Relaxed structures: CaY8

Films of CaY8 with (110) faces were cut to different thicknesses. Each has the bulk's composition, and bare surfaces. Indices refer to the conventional cell of the ordered crystal (I4/mmm). On the cubic axes of the simpler crystal in which Ca and Y aren't told apart, (110) is of the type {100}. The in-plane lattice was held at the bulk's, and all atoms relaxed.

CaY8 (I4/mmm), relaxed in PBEsol:
{"group": "I4/mmm", "cell": {"a": 10.635, "c": 5.021}, "sites": [["Ca", "2a", 0, 0, 0], ["Y", "8h", 0.1718, 0.1718, 0.5], ["Y", "8i", 0, 0.3381, 0]]}

The (110) surface of CaY8 (I4/mmm), 7.5 Å film, relaxed in r2SCAN:
9
Lattice="8.1269 -0.0031 0 -1.6318 4.8877 0 0 0 18.1684" pbc="T T F"
Y 0 0 6.636
Y 4.835 1.614 6.707
Y 1.661 3.271 6.707
Y 2.523 0.842 9.084
Ca -0.816 2.444 9.084
Y 3.972 4.042 9.084
Y 0 0 11.532
Y 4.835 1.614 11.461
Y 1.661 3.271 11.461

The (110) surface of CaY8 (I4/mmm), 7.5 Å film, relaxed in PBEsol:
9
Lattice="7.9285 0 0 -1.5902 4.7631 0 0 0 18.1684" pbc="T T F"
Y 0 0 6.634
Y 4.716 1.574 6.722
Y 1.622 3.189 6.722
Y 2.435 0.813 9.084
Ca -0.795 2.382 9.084
Y 3.903 3.95 9.084
Y 4.716 1.574 11.447
Y 1.622 3.189 11.447
Y 0 0 11.534

The (110) surface of CaY8 (I4/mmm), 15.0 Å film, relaxed in r2SCAN:
18
Lattice="8.1269 -0.0031 0 -1.6318 4.8877 0 0 0 25.6888" pbc="T T F"
Y 0 0 6.541
Y 4.827 1.612 6.612
Y 1.668 3.273 6.612
Y 2.52 0.841 8.99
Y 3.975 4.043 8.99
Ca -0.816 2.444 9.076
Y 4.824 1.61 11.606
Y 1.671 3.274 11.606
Y 0 0 11.666
Y -0.816 2.444 14.023
Y 2.487 0.83 14.082
Y 4.008 4.054 14.082
Ca 0 0 16.613
Y 4.791 1.599 16.699
Y 1.704 3.285 16.699
Y 2.484 0.829 19.077
Y -0.816 2.444 19.148
Y 4.011 4.055 19.077

The (110) surface of CaY8 (I4/mmm), 15.0 Å film, relaxed in PBEsol:
18
Lattice="7.9285 0 0 -1.5902 4.7631 0 0 0 25.6888" pbc="T T F"
Y 0 0 6.662
Y 4.721 1.576 6.712
Y 1.617 3.187 6.712
Y 2.447 0.817 9.065
Ca -0.795 2.382 9.137
Y 3.892 3.946 9.065
Y 4.712 1.573 11.636
Y 1.626 3.19 11.636
Y 0 0 11.684
Y -0.795 2.382 14.005
Y 2.421 0.808 14.052
Y 3.917 3.955 14.052
Ca 0 0 16.552
Y 4.687 1.565 16.624
Y 1.652 3.198 16.624
Y 2.412 0.805 18.977
Y -0.795 2.382 19.027
Y 3.926 3.958 18.977

The (110) surface of CaY8 (I4/mmm), 22.6 Å film, relaxed in r2SCAN:
27
Lattice="8.1269 -0.0031 0 -1.6318 4.8877 0 0 0 33.2093" pbc="T T F"
Y 0 0 6.45
Y 4.828 1.612 6.526
Y 1.667 3.273 6.526
Y 2.518 0.841 8.906
Y 3.977 4.044 8.906
Ca -0.816 2.444 8.982
Y 4.828 1.612 11.525
Y 1.667 3.273 11.525
Y 0 0 11.579
Y 2.478 0.827 14.005
Y -0.816 2.444 13.954
Y 4.017 4.057 14.005
Ca 0 0 16.605
Y 4.79 1.599 16.605
Y 1.705 3.286 16.605
Y 2.478 0.827 19.205
Y 4.017 4.057 19.205
Y -0.816 2.444 19.256
Y 0 0 21.631
Y 4.828 1.612 21.684
Y 1.667 3.273 21.684
Ca -0.816 2.444 24.227
Y 2.518 0.841 24.303
Y 3.977 4.044 24.303
Y 4.828 1.612 26.683
Y 1.667 3.273 26.683
Y 0 0 26.76

The (110) surface of CaY8 (I4/mmm), 22.6 Å film, relaxed in PBEsol:
27
Lattice="7.9285 0 0 -1.5902 4.7631 0 0 0 33.2093" pbc="T T F"
Y 0 0 6.658
Y 4.722 1.577 6.715
Y 1.616 3.186 6.715
Y 2.446 0.817 9.068
Ca -0.795 2.382 9.134
Y 3.892 3.946 9.068
Y 4.718 1.575 11.639
Y 1.621 3.188 11.639
Y 0 0 11.687
Y -0.795 2.382 14.024
Y 2.415 0.806 14.063
Y 3.923 3.957 14.063
Ca 0 0 16.605
Y 4.682 1.563 16.605
Y 1.656 3.2 16.605
Y 2.415 0.806 19.147
Y 3.923 3.957 19.147
Y -0.795 2.382 19.185
Y 0 0 21.523
Y 4.718 1.575 21.57
Y 1.621 3.188 21.57
Y 2.446 0.817 24.141
Ca -0.795 2.382 24.075
Y 3.892 3.946 24.141
Y 4.722 1.577 26.495
Y 1.616 3.186 26.495
Y 0 0 26.552
